Relaxed structures from a DFT study of Cl at the coincidence interface of Mo(001) with TiN(001)

They can include metastable forms and reference structures, such as a clean host or a free molecule. Learned potentials proposed many of the starting structures, and made any amorphous part.

A periodic cell (1 Cl and 127 Mo atoms), relaxed in r2SCAN:
128
Lattice="12.6031 0 0 0 12.6031 0 0 0 12.6031" pbc="T T T"
Mo 3.195 0.03 0.004
Mo 9.408 0.031 0.003
Mo 12.602 3.13 0.004
Mo 3.146 3.151 0.003
Mo 6.3 3.153 0.003
Mo 9.455 3.152 0.002
Mo -0.001 6.287 0.003
Mo 3.152 6.302 0.003
Mo 6.301 6.3 0.003
Mo 9.449 6.303 0.002
Mo 0.001 9.363 0.003
Mo 6.302 9.45 0.003
Mo 3.155 9.453 0.003
Mo 9.45 9.455 0.003
Cl 0.001 12.131 -0.001
Mo 6.301 12.599 0.003
Mo 1.59 1.581 1.594
Mo 4.737 1.58 1.581
Mo 7.863 1.579 1.582
Mo 11.01 1.586 1.596
Mo 1.573 4.73 1.576
Mo 4.723 4.726 1.577
Mo 7.878 4.725 1.577
Mo 11.03 4.731 1.576
Mo 1.579 7.87 1.581
Mo 4.726 7.877 1.578
Mo 7.877 7.878 1.577
Mo 11.023 7.873 1.583
Mo 1.582 11.037 1.582
Mo 4.728 11.027 1.58
Mo 7.875 11.025 1.581
Mo 11.023 11.04 1.583
Mo 3.138 3.137 3.142
Mo 9.461 3.137 3.144
Mo -0.001 3.152 3.15
Mo 0 0.032 3.198
Mo 6.301 0 3.156
Mo 6.3 3.153 3.156
Mo 0 6.303 3.155
Mo 3.15 6.295 3.154
Mo 6.301 6.303 3.156
Mo 9.452 6.295 3.153
Mo 3.151 9.45 3.153
Mo 9.452 9.45 3.153
Mo 0 9.455 3.156
Mo 6.301 9.452 3.153
Mo 3.147 12.6 3.152
Mo 9.454 12.599 3.151
Mo 1.578 1.58 4.741
Mo 4.724 1.577 4.728
Mo 7.877 1.577 4.729
Mo 11.024 1.58 4.741
Mo 1.573 4.725 4.727
Mo 4.726 4.729 4.73
Mo 7.875 4.73 4.729
Mo 11.028 4.726 4.726
Mo 1.575 7.878 4.729
Mo 4.727 7.877 4.73
Mo 7.876 7.878 4.729
Mo 11.027 7.878 4.728
Mo 1.578 11.025 4.731
Mo 4.725 11.029 4.728
Mo 7.878 11.031 4.728
Mo 11.025 11.026 4.73
Mo 3.153 0 6.305
Mo 9.45 0 6.304
Mo 6.3 3.148 6.305
Mo -0.001 3.153 6.305
Mo 3.152 3.152 6.304
Mo 9.45 3.153 6.305
Mo 0 6.3 6.304
Mo 3.153 6.302 6.304
Mo 6.301 6.296 6.304
Mo 9.449 6.303 6.304
Mo 0 9.449 6.304
Mo 6.302 9.443 6.304
Mo 3.151 9.451 6.304
Mo 9.452 9.452 6.304
Mo -0.001 12.599 6.305
Mo 6.301 12.598 6.304
Mo 1.578 1.579 7.868
Mo 4.725 1.576 7.88
Mo 7.877 1.577 7.881
Mo 11.024 1.579 7.867
Mo 1.573 4.725 7.883
Mo 4.726 4.728 7.88
Mo 7.876 4.728 7.879
Mo 11.028 4.725 7.882
Mo 1.575 7.876 7.88
Mo 4.728 7.877 7.879
Mo 7.876 7.877 7.879
Mo 11.029 7.877 7.88
Mo 1.578 11.025 7.878
Mo 4.725 11.03 7.881
Mo 7.878 11.029 7.881
Mo 11.024 11.025 7.878
Mo -0.001 0.03 9.41
Mo 6.302 -0.001 9.453
Mo 3.139 3.135 9.466
Mo 9.463 3.136 9.466
Mo -0.001 3.15 9.46
Mo 6.301 3.152 9.454
Mo -0.001 6.301 9.453
Mo 3.151 6.293 9.455
Mo 6.302 6.302 9.453
Mo 9.452 6.293 9.455
Mo 3.152 9.447 9.454
Mo 9.452 9.449 9.455
Mo -0.001 9.453 9.452
Mo 6.302 9.451 9.455
Mo 3.149 12.598 9.458
Mo 9.454 12.599 9.457
Mo 1.591 1.582 11.014
Mo 4.737 1.579 11.027
Mo 7.864 1.579 11.028
Mo 11.01 1.581 11.015
Mo 1.573 4.729 11.032
Mo 4.723 4.724 11.032
Mo 7.879 4.726 11.031
Mo 11.03 4.73 11.033
Mo 1.579 7.872 11.026
Mo 4.727 7.876 11.031
Mo 7.877 7.877 11.03
Mo 11.024 7.871 11.028
Mo 1.58 11.035 11.025
Mo 4.729 11.024 11.027
Mo 7.875 11.025 11.028
Mo 11.024 11.037 11.025

A periodic cell (1 Cl and 128 Mo atoms), relaxed in r2SCAN:
129
Lattice="12.6031 0 0 0 12.6031 0 0 0 12.6031" pbc="T T T"
Cl 1.575 0.001 0.002
Mo 3.711 0.002 -0.001
Mo 6.413 0 0
Mo 9.34 0 0.003
Mo 3.185 3.174 0.001
Mo 6.32 3.168 0.001
Mo 9.434 3.168 0.002
Mo 12.568 3.175 0.001
Mo 0.003 6.302 0.002
Mo 3.148 6.301 0
Mo 6.303 6.302 0.001
Mo 9.451 6.302 0.002
Mo 3.186 9.429 0.002
Mo 6.32 9.435 0.001
Mo 9.434 9.435 0.002
Mo 12.569 9.429 0.002
Mo 12.043 12.6 0.002
Mo 1.576 1.648 1.646
Mo 4.789 1.632 1.633
Mo 7.878 1.597 1.599
Mo 10.967 1.633 1.635
Mo 1.577 4.734 1.573
Mo 4.73 4.74 1.582
Mo 7.877 4.737 1.581
Mo 11.025 4.74 1.582
Mo 1.576 7.87 1.573
Mo 4.729 7.864 1.581
Mo 7.877 7.867 1.581
Mo 11.025 7.865 1.583
Mo 1.574 10.957 1.645
Mo 4.787 10.972 1.632
Mo 7.876 11.007 1.599
Mo 10.965 10.972 1.635
Mo 3.186 0 3.174
Mo 6.32 0 3.169
Mo 9.433 0 3.171
Mo 12.567 0 3.175
Mo 3.15 3.169 3.169
Mo 6.306 3.17 3.171
Mo 9.447 3.17 3.172
Mo 12.602 3.169 3.169
Mo 0 6.302 3.157
Mo 3.151 6.302 3.156
Mo 6.3 6.302 3.156
Mo 9.453 6.302 3.156
Mo 0.001 9.435 3.169
Mo 3.151 9.434 3.169
Mo 6.306 9.434 3.171
Mo 9.446 9.433 3.172
Mo 1.576 1.574 4.734
Mo 4.729 1.58 4.741
Mo 7.876 1.58 4.739
Mo 11.025 1.581 4.741
Mo 1.576 4.729 4.729
Mo 4.73 4.731 4.732
Mo 7.877 4.728 4.729
Mo 11.026 4.731 4.733
Mo 1.575 7.875 4.729
Mo 4.729 7.873 4.732
Mo 7.876 7.875 4.729
Mo 11.025 7.872 4.733
Mo 1.576 11.03 4.734
Mo 4.729 11.023 4.74
Mo 7.877 11.024 4.739
Mo 11.025 11.024 4.741
Mo 0.003 0 6.303
Mo 3.148 0 6.303
Mo 6.302 -0.001 6.303
Mo 9.451 0.001 6.303
Mo 0 3.156 6.303
Mo 3.151 3.156 6.303
Mo 6.301 3.156 6.303
Mo 9.453 3.156 6.303
Mo 0.003 6.302 6.304
Mo 3.148 6.301 6.302
Mo 6.296 6.301 6.303
Mo 9.458 6.302 6.303
Mo 0 9.448 6.303
Mo 3.151 9.447 6.302
Mo 6.301 9.447 6.303
Mo 9.452 9.448 6.303
Mo 1.575 1.573 7.872
Mo 4.728 1.579 7.865
Mo 7.877 1.58 7.867
Mo 11.025 1.581 7.866
Mo 1.576 4.729 7.877
Mo 4.729 4.731 7.873
Mo 7.878 4.728 7.877
Mo 11.025 4.731 7.873
Mo 1.575 7.875 7.877
Mo 4.728 7.872 7.873
Mo 7.877 7.875 7.877
Mo 11.024 7.872 7.873
Mo 1.575 11.03 7.872
Mo 4.728 11.023 7.865
Mo 7.878 11.023 7.867
Mo 11.025 11.023 7.865
Mo 3.187 0 9.431
Mo 6.321 0 9.435
Mo 9.434 0 9.437
Mo 12.568 0.001 9.432
Mo 0 3.169 9.437
Mo 3.15 3.168 9.437
Mo 6.308 3.17 9.434
Mo 9.448 3.169 9.435
Mo 0 6.302 9.45
Mo 3.151 6.301 9.449
Mo 9.454 6.301 9.449
Mo 0.001 9.435 9.437
Mo 3.152 9.435 9.437
Mo 6.307 9.433 9.434
Mo 9.447 9.433 9.435
Mo 6.301 6.302 9.45
Mo 1.577 1.645 10.96
Mo 4.789 1.631 10.971
Mo 7.878 1.596 11.007
Mo 10.967 1.632 10.973
Mo 1.575 4.733 11.032
Mo 4.729 4.738 11.023
Mo 7.877 4.737 11.025
Mo 11.024 4.739 11.024
Mo 1.573 7.87 11.033
Mo 4.728 7.864 11.024
Mo 7.877 7.866 11.025
Mo 11.024 7.864 11.024
Mo 1.575 10.956 10.96
Mo 4.787 10.97 10.971
Mo 7.876 11.007 11.007
Mo 10.964 10.971 10.973

A periodic cell (1 Cl, 73 Mo, 36 N and 36 Ti atoms), relaxed in r2SCAN with the first 26 atoms held:
146
Lattice="6.3013 6.3013 0 -6.3013 6.3013 0 -0.3913 -0.3913 23.6406" pbc="T T T"
Ti 0.128 2.231 19.224
N -2.032 6.373 19.151
Ti 2.118 4.221 19.257
N -4.114 4.291 19.339
Ti 0.077 6.375 19.267
Ti -2.03 8.482 19.267
Ti 2.101 8.51 19.252
Ti 0.106 10.506 19.252
Ti -2.035 4.213 19.351
N 0.045 4.298 19.352
N 4.235 4.281 19.358
N 2.178 6.338 19.358
Ti -4.191 6.37 19.351
Ti 4.269 6.372 19.354
N 0.043 8.448 19.354
N -4.107 8.45 19.352
N 0.029 0.049 19.465
N -2.054 2.132 19.465
Mo -3.588 4.816 21.495
Mo -0.289 4.812 21.5
Mo 2.977 5.08 21.509
Mo -3.592 8.115 21.5
Mo -0.277 8.128 21.508
Mo -0.518 1.585 21.584
Mo 3.044 7.966 21.555
Mo -0.438 11.449 21.555
Mo 0.073 2.157 0.984
Mo -3.084 5.305 0.968
Mo 0.058 5.309 0.967
Mo 3.199 5.282 0.966
Mo -3.077 8.445 0.964
Mo 0.053 8.439 0.965
Mo 3.196 8.456 0.988
Mo 0.069 11.582 0.983
Mo -1.515 3.723 2.517
Mo 1.636 3.717 2.507
Mo -4.656 6.866 2.517
Mo -1.512 6.867 2.496
Mo 1.631 6.866 2.505
Mo -1.515 10.009 2.508
Mo 1.636 10.018 2.521
Mo 4.787 6.864 2.566
Mo 0.063 2.139 4.111
Mo -3.085 5.288 4.114
Mo 0.061 5.292 4.119
Mo 3.211 5.284 4.106
Mo -3.08 8.436 4.111
Mo 0.063 8.431 4.119
Mo 3.209 8.439 4.125
Mo 0.065 11.58 4.122
Mo 1.648 3.707 5.644
Mo -1.519 3.709 5.659
Mo -4.659 6.851 5.656
Mo -1.512 6.851 5.678
Mo 1.644 6.854 5.651
Mo 4.787 6.854 5.676
Mo -1.504 10.008 5.663
Mo 1.65 10.006 5.676
Mo 0.064 2.129 7.211
Mo 3.221 5.244 7.22
Mo 0.073 8.421 7.242
Mo -3.082 5.284 7.25
Mo 0.056 5.3 7.271
Mo -3.044 8.432 7.26
Mo 3.212 8.417 7.262
Mo 0.05 11.571 7.259
Mo 1.556 3.623 8.738
Mo 1.753 6.76 8.728
Mo -4.764 6.996 8.739
Mo -1.414 3.552 8.757
Mo 4.928 6.828 8.778
Mo -1.55 10.032 8.812
Mo 1.683 10.154 8.798
Mo -1.628 6.741 8.873
Mo 0.046 8.302 10.047
Mo 0.226 2.23 10.518
Cl 3.358 6.55 10.544
Mo 0.024 5.634 10.613
Mo 0.126 11.193 10.563
Mo -2.664 8.512 10.675
Mo 2.429 8.717 10.853
Mo -2.184 4.362 11.021
Mo 2.368 4.403 10.973
Mo -4.016 6.202 11.001
Ti 0.031 8.483 12.684
N 0.066 6.344 12.846
N 0.045 2.156 12.857
N -2.067 8.481 12.852
N 0.033 10.602 12.854
Ti 0.007 0.11 12.974
Ti -1.998 2.133 13.041
Ti 2.1 2.18 12.972
Ti -4.218 4.244 13.024
Ti 0.076 4.21 12.962
N -2.039 4.271 13.04
N 2.168 4.284 13.03
N -4.147 6.376 13.019
Ti -1.975 6.418 12.986
Ti 2.156 6.41 13.022
N 2.153 8.479 12.952
Ti -1.991 10.59 13.023
N 4.266 6.384 13.089
Ti -4.147 6.374 15.047
N -2.045 6.372 15.043
Ti 0.054 6.378 15.044
Ti -2.029 8.475 15.041
N 0.05 8.471 15.022
N 0.059 0.064 15.088
N -2.052 2.172 15.097
Ti 0.062 2.171 15.103
N 2.166 2.169 15.074
N -4.146 4.274 15.091
Ti -2.04 4.271 15.052
N 0.058 4.277 15.073
Ti 2.156 4.269 15.069
N 4.256 4.267 15.074
N 2.153 6.374 15.075
Ti 4.264 6.362 15.138
Ti 2.127 8.479 15.064
Ti 0.054 10.557 15.085
Ti 0.044 0.065 17.25
Ti -2.049 2.147 17.241
N 0.056 2.165 17.189
Ti -4.126 4.288 17.201
N -2.044 4.254 17.211
Ti 0.037 4.285 17.205
N 2.157 4.265 17.185
Ti 4.256 4.293 17.203
N -4.155 6.366 17.209
Ti -2.05 6.358 17.188
N 0.063 6.368 17.184
Ti 2.18 6.367 17.214
Ti -4.125 8.445 17.2
Ti 0.044 8.45 17.2
N -2.042 8.474 17.181
N 2.155 8.468 17.185
N 0.056 10.567 17.189
N 4.263 6.371 17.255
Mo -1.911 6.486 22.94
Mo 1.242 3.337 22.984
Mo -1.907 3.361 23.022
Mo -5.037 6.488 23.022
Mo 1.224 6.489 22.98
Mo -1.905 9.622 22.98
Mo 1.235 9.628 22.995
Mo 4.385 6.48 23.17

A periodic cell (1 Cl, 73 Mo, 36 N and 36 Ti atoms), relaxed in r2SCAN with the first 26 atoms held:
146
Lattice="6.3013 6.3013 0 -6.3013 6.3013 0 -0.3913 -0.3913 23.6406" pbc="T T T"
Ti 0.128 2.231 19.224
N -2.032 6.373 19.151
Ti 2.118 4.221 19.257
N -4.114 4.291 19.339
Ti 0.077 6.375 19.267
Ti -2.03 8.482 19.267
Ti 2.101 8.51 19.252
Ti 0.106 10.506 19.252
Ti -2.035 4.213 19.351
N 0.045 4.298 19.352
N 4.235 4.281 19.358
N 2.178 6.338 19.358
Ti -4.191 6.37 19.351
Ti 4.269 6.372 19.354
N 0.043 8.448 19.354
N -4.107 8.45 19.352
N 0.029 0.049 19.465
N -2.054 2.132 19.465
Mo -3.588 4.816 21.495
Mo -0.289 4.812 21.5
Mo 2.977 5.08 21.509
Mo -3.592 8.115 21.5
Mo -0.277 8.128 21.508
Mo -0.518 1.585 21.584
Mo 3.044 7.966 21.555
Mo -0.438 11.449 21.555
Mo 0.089 2.177 0.984
Mo -3.066 5.324 0.965
Mo 0.076 5.327 0.962
Mo 3.213 5.301 0.97
Mo -3.062 8.464 0.963
Mo 0.067 8.458 0.965
Mo 3.211 8.473 0.988
Mo 0.086 11.602 0.986
Mo -1.49 3.749 2.515
Mo 1.661 3.744 2.506
Mo -4.631 6.891 2.516
Mo -1.486 6.893 2.49
Mo 1.656 6.892 2.514
Mo -1.492 10.037 2.51
Mo 1.659 10.043 2.514
Mo 4.811 6.89 2.563
Mo 0.095 2.17 4.112
Mo -3.054 5.32 4.105
Mo 0.094 5.328 4.108
Mo 3.243 5.32 4.112
Mo -3.05 8.471 4.114
Mo 0.099 8.471 4.119
Mo 3.238 8.47 4.126
Mo 0.095 11.616 4.122
Mo -1.474 3.752 5.646
Mo 1.684 3.751 5.654
Mo -4.621 6.897 5.658
Mo -1.472 6.904 5.657
Mo 1.686 6.896 5.683
Mo 4.825 6.886 5.672
Mo -1.47 10.057 5.667
Mo 1.68 10.052 5.656
Mo 0.111 2.17 7.209
Mo -3.008 5.334 7.222
Mo 3.26 5.32 7.24
Mo 0.117 8.478 7.244
Mo 0.106 5.361 7.256
Mo -3.025 8.458 7.259
Mo 3.242 8.464 7.267
Mo 0.121 11.62 7.254
Mo 1.548 3.634 8.743
Mo -1.377 3.677 8.73
Mo 1.773 10.169 8.725
Mo -1.488 6.872 8.814
Mo -4.585 7.043 8.764
Mo 4.999 6.985 8.761
Mo -1.603 10.094 8.798
Mo 1.803 6.752 8.872
Mo 0.301 8.432 10.057
Mo 0.004 2.347 10.522
Cl -4.34 5.47 10.543
Mo 3 8.432 10.476
Mo -2.595 8.561 10.609
Mo 0.008 5.768 10.707
Mo -0.195 10.799 10.864
Mo 2.308 4.382 11.007
Mo -2.189 4.483 10.969
Mo 4.168 6.188 11.016
Ti 0.018 8.435 12.737
N -2.09 8.438 12.848
N 0.045 2.146 12.856
Ti -2.018 2.173 12.935
N 0.03 6.331 12.861
N 2.166 8.47 12.882
Ti 0.08 0.1 13.04
Ti 2.102 2.109 12.985
Ti -4.2 4.239 13.026
Ti 0.037 4.199 12.976
N -2.072 4.268 13.016
N 2.135 4.259 13.031
Ti -2.083 6.408 13.018
Ti 2.101 6.448 12.979
N 4.242 6.366 13.043
Ti -2.037 10.493 13.026
N 0.03 10.558 12.963
N -4.175 6.365 13.076
Ti -2.061 4.254 15.049
Ti 0.048 6.371 15.035
N 0.047 8.452 15.021
N 0.039 0.051 15.098
N -2.061 2.16 15.079
Ti 0.043 2.163 15.101
N 2.148 2.16 15.075
N -4.157 4.254 15.077
N 0.041 4.267 15.075
Ti 2.14 4.261 15.066
N 4.245 4.26 15.094
Ti -4.151 6.363 15.118
N -2.053 6.353 15.05
N 2.144 6.363 15.066
Ti 4.24 6.367 15.066
Ti -2.048 8.46 15.058
Ti 2.139 8.457 15.084
Ti 0.036 10.533 15.067
Ti 0.03 0.057 17.241
N 0.048 2.161 17.188
N -2.05 4.246 17.207
Ti -4.128 4.274 17.198
Ti 0.033 4.279 17.2
N 2.15 4.262 17.186
Ti 4.248 4.291 17.221
N -4.163 6.36 17.236
Ti -2.056 6.351 17.19
N 0.06 6.362 17.179
Ti 2.18 6.362 17.207
N 4.255 6.367 17.229
Ti -4.133 8.446 17.197
Ti 0.042 8.447 17.199
N -2.046 8.469 17.186
N 2.153 8.461 17.189
N 0.051 10.559 17.185
Ti -2.052 2.141 17.259
Mo -1.904 6.496 22.936
Mo 1.254 3.348 22.983
Mo -1.899 3.371 23.02
Mo -5.029 6.5 23.02
Mo 1.231 6.5 22.983
Mo -1.895 9.63 22.983
Mo 1.244 9.639 22.99
Mo 4.391 6.49 23.17

A periodic cell (1 Cl, 73 Mo, 36 N and 36 Ti atoms), relaxed in r2SCAN with the first 26 atoms held:
146
Lattice="6.3013 6.3013 0 -6.3013 6.3013 0 -0.3913 -0.3913 23.6406" pbc="T T T"
Ti 0.128 2.231 19.224
N -2.032 6.373 19.151
Ti 2.118 4.221 19.257
N -4.114 4.291 19.339
Ti 0.077 6.375 19.267
Ti -2.03 8.482 19.267
Ti 2.101 8.51 19.252
Ti 0.106 10.506 19.252
Ti -2.035 4.213 19.351
N 0.045 4.298 19.352
N 4.235 4.281 19.358
N 2.178 6.338 19.358
Ti -4.191 6.37 19.351
Ti 4.269 6.372 19.354
N 0.043 8.448 19.354
N -4.107 8.45 19.352
N 0.029 0.049 19.465
N -2.054 2.132 19.465
Mo -3.588 4.816 21.495
Mo -0.289 4.812 21.5
Mo 2.977 5.08 21.509
Mo -3.592 8.115 21.5
Mo -0.277 8.128 21.508
Mo -0.518 1.585 21.584
Mo 3.044 7.966 21.555
Mo -0.438 11.449 21.555
Mo 0.107 2.171 0.979
Mo -3.049 5.32 0.968
Mo 0.092 5.322 0.966
Mo 3.232 5.294 0.971
Mo -3.042 8.458 0.966
Mo 0.087 8.452 0.969
Mo 3.226 8.47 0.986
Mo 0.102 11.595 0.987
Mo -1.466 3.745 2.51
Mo 1.688 3.735 2.507
Mo -4.608 6.885 2.515
Mo -1.465 6.888 2.5
Mo 1.677 6.884 2.514
Mo -1.466 10.028 2.518
Mo 1.683 10.036 2.523
Mo 4.836 6.882 2.558
Mo 0.126 2.162 4.093
Mo -3.026 5.313 4.111
Mo 0.124 5.32 4.121
Mo 3.273 5.305 4.111
Mo -3.019 8.461 4.116
Mo 0.12 8.46 4.131
Mo 3.268 8.462 4.118
Mo 0.125 11.601 4.129
Mo -1.434 3.748 5.629
Mo 1.726 3.741 5.649
Mo 4.866 6.873 5.646
Mo -4.577 6.879 5.651
Mo -1.435 6.886 5.688
Mo 1.723 6.883 5.675
Mo -1.435 10.037 5.691
Mo 1.719 10.038 5.679
Mo 0.171 2.162 7.16
Mo 3.298 5.312 7.246
Mo 3.313 8.46 7.201
Mo -3.001 5.308 7.25
Mo 0.149 5.349 7.28
Mo -2.949 8.462 7.27
Mo 0.163 8.46 7.271
Mo 0.148 11.574 7.279
Mo -1.269 3.649 8.688
Mo 1.622 3.624 8.729
Mo -4.68 7 8.727
Mo 5.033 6.975 8.693
Mo 1.888 6.754 8.802
Mo 1.891 10.171 8.805
Mo -1.504 6.824 8.882
Mo -1.507 10.101 8.882
Mo 0.163 8.463 10.023
Mo 0.18 2.157 10.515
Cl 2.608 8.46 10.485
Mo 0.034 5.682 10.686
Mo -2.612 8.466 10.674
Mo 0.027 11.25 10.683
Mo -2.186 4.367 10.94
Mo 2.302 4.413 10.999
Mo -4.003 6.209 10.998
Mo 4.119 6.256 10.95
Ti -0.011 8.464 12.652
N 0.028 6.333 12.831
N -2.082 8.463 12.837
N 0.025 10.592 12.844
N 0.026 2.159 12.883
Ti 0.027 0.135 12.974
Ti -2.087 2.161 12.983
Ti 2.092 2.164 12.982
N -2.093 4.233 12.997
Ti 0.029 4.186 12.978
N 2.135 4.265 13.03
N -4.167 6.359 13.021
Ti -2.012 6.373 12.982
N 4.209 6.391 13.011
Ti -2.013 10.554 12.991
Ti -4.235 4.186 13.051
Ti 2.069 6.436 13.053
N 2.091 8.459 13.094
Ti -2.068 4.247 15.047
Ti -4.169 6.371 15.047
N -2.068 6.352 15.036
Ti 0.03 6.378 15.046
Ti -2.043 8.466 15.042
N 0.021 8.464 15.048
N 0.033 0.054 15.085
N -2.07 2.161 15.077
Ti 0.043 2.162 15.117
N 2.148 2.159 15.074
Ti 2.133 4.249 15.065
N -4.167 4.268 15.09
N 0.031 4.271 15.072
N 4.236 4.272 15.066
N 2.135 6.359 15.091
Ti 4.237 6.376 15.069
Ti 2.091 8.465 15.15
Ti 0.028 10.548 15.07
Ti 0.027 0.059 17.245
N 0.046 2.16 17.19
N -2.055 4.249 17.208
Ti -4.138 4.286 17.192
Ti 0.026 4.28 17.196
N 2.147 4.261 17.187
Ti 4.248 4.29 17.201
N -4.166 6.363 17.21
Ti -2.06 6.355 17.186
N 0.052 6.363 17.185
Ti 2.173 6.36 17.208
N 4.253 6.367 17.226
Ti -4.135 8.442 17.198
N -2.055 8.471 17.179
Ti 0.025 8.451 17.209
N 2.147 8.463 17.22
N 0.045 10.565 17.188
Ti -2.048 2.144 17.254
Mo -1.892 6.493 22.942
Mo 1.263 3.348 22.985
Mo -1.889 3.368 23.019
Mo -5.019 6.497 23.019
Mo 1.239 6.5 22.983
Mo -1.885 9.628 22.985
Mo 1.253 9.635 22.994
Mo 4.4 6.487 23.169

A periodic cell (1 Cl, 73 Mo, 36 N and 36 Ti atoms), relaxed in r2SCAN with the first 26 atoms held:
146
Lattice="6.3013 6.3013 0 -6.3013 6.3013 0 -0.3913 -0.3913 23.6406" pbc="T T T"
Ti 0.128 2.231 19.224
N -2.032 6.373 19.151
Ti 2.118 4.221 19.257
N -4.114 4.291 19.339
Ti 0.077 6.375 19.267
Ti -2.03 8.482 19.267
Ti 2.101 8.51 19.252
Ti 0.106 10.506 19.252
Ti -2.035 4.213 19.351
N 0.045 4.298 19.352
N 4.235 4.281 19.358
N 2.178 6.338 19.358
Ti -4.191 6.37 19.351
Ti 4.269 6.372 19.354
N 0.043 8.448 19.354
N -4.107 8.45 19.352
N 0.029 0.049 19.465
N -2.054 2.132 19.465
Mo -3.588 4.816 21.495
Mo -0.289 4.812 21.5
Mo 2.977 5.08 21.509
Mo -3.592 8.115 21.5
Mo -0.277 8.128 21.508
Mo -0.518 1.585 21.584
Mo 3.044 7.966 21.555
Mo -0.438 11.449 21.555
Mo 0.071 2.172 0.98
Mo -3.085 5.319 0.969
Mo 0.057 5.323 0.965
Mo 3.196 5.297 0.97
Mo -3.079 8.46 0.966
Mo 0.051 8.453 0.965
Mo 3.193 8.47 0.988
Mo 0.067 11.596 0.987
Mo -1.518 3.746 2.515
Mo 1.638 3.739 2.506
Mo -4.658 6.883 2.515
Mo -1.514 6.888 2.496
Mo 1.626 6.886 2.514
Mo -1.516 10.029 2.514
Mo 1.633 10.035 2.523
Mo 4.782 6.883 2.563
Mo 0.062 2.163 4.091
Mo -3.09 5.312 4.12
Mo 0.06 5.321 4.116
Mo 3.209 5.309 4.12
Mo -3.081 8.462 4.116
Mo 0.059 8.461 4.128
Mo 3.2 8.463 4.125
Mo 0.061 11.602 4.125
Mo -1.53 3.751 5.645
Mo 1.653 3.752 5.641
Mo -4.651 6.871 5.645
Mo -1.516 6.885 5.68
Mo 1.639 6.885 5.681
Mo 4.769 6.869 5.661
Mo -1.515 10.04 5.682
Mo 1.637 10.037 5.686
Mo 0.063 2.163 7.066
Mo 0.059 8.46 7.249
Mo -3.088 5.312 7.27
Mo 0.063 5.335 7.273
Mo 3.212 5.31 7.265
Mo -3.064 8.463 7.272
Mo 3.189 8.462 7.274
Mo 0.062 11.59 7.274
Mo -1.371 3.598 8.732
Mo 1.5 3.597 8.73
Mo -4.801 7.028 8.729
Mo 4.929 7.027 8.734
Mo -1.605 6.796 8.84
Mo 1.73 6.795 8.832
Mo -1.606 10.131 8.834
Mo 1.73 10.129 8.836
Mo 0.064 8.462 10.047
Cl 0.064 2.162 10.136
Mo 0.071 5.832 10.685
Mo -2.573 8.474 10.681
Mo 2.694 8.458 10.681
Mo 0.057 11.096 10.684
Mo -2.218 4.435 10.973
Mo 2.333 4.436 10.98
Mo -3.969 6.186 10.974
Mo 4.092 6.188 10.984
Ti 0.064 8.466 12.65
N 0.062 6.349 12.863
N -2.054 8.464 12.861
N 2.176 8.461 12.878
N 0.059 10.578 12.878
Ti 0.06 0.125 13.004
Ti -1.977 2.161 13.005
N 0.056 2.158 13.01
Ti 2.095 2.163 13.006
Ti -4.2 4.202 13.023
Ti 0.061 4.197 13.006
N -2.042 4.264 12.992
N 2.163 4.264 13.004
N -4.14 6.362 12.992
Ti -1.98 6.422 13.009
Ti 2.104 6.421 13.025
N 4.26 6.361 13.006
Ti -1.982 10.507 13.024
Ti -2.034 4.252 15.045
Ti -4.152 6.369 15.045
N -2.045 6.359 15.046
Ti 0.062 6.388 15.049
Ti -2.015 8.466 15.048
N 0.061 8.464 15.03
N -2.053 2.161 15.093
N -4.137 4.266 15.075
N 0.057 4.274 15.08
Ti 2.15 4.252 15.064
N 4.258 4.267 15.076
N -6.242 6.352 15.094
N 2.165 6.361 15.076
Ti 4.271 6.372 15.065
N -4.129 8.461 15.079
Ti 2.134 8.466 15.076
Ti 0.06 10.539 15.075
Ti 0.059 2.162 15.16
Ti 0.042 0.055 17.245
Ti -2.049 2.144 17.245
N 0.057 2.16 17.213
Ti -4.124 4.281 17.182
N -2.044 4.25 17.211
Ti 0.039 4.286 17.196
N 2.16 4.263 17.188
Ti 4.26 4.29 17.2
N -4.154 6.361 17.211
Ti -2.051 6.353 17.185
N 0.066 6.366 17.183
Ti 2.185 6.363 17.199
N 4.262 6.366 17.23
Ti -4.119 8.443 17.195
N -2.039 8.471 17.183
Ti 0.046 8.451 17.207
N 2.16 8.464 17.186
N 0.06 10.564 17.186
Mo -1.912 6.493 22.94
Mo 1.242 3.345 22.984
Mo -1.909 3.368 23.021
Mo -5.038 6.497 23.02
Mo 1.224 6.498 22.981
Mo -1.906 9.629 22.982
Mo 1.233 9.637 22.994
Mo 4.385 6.489 23.172
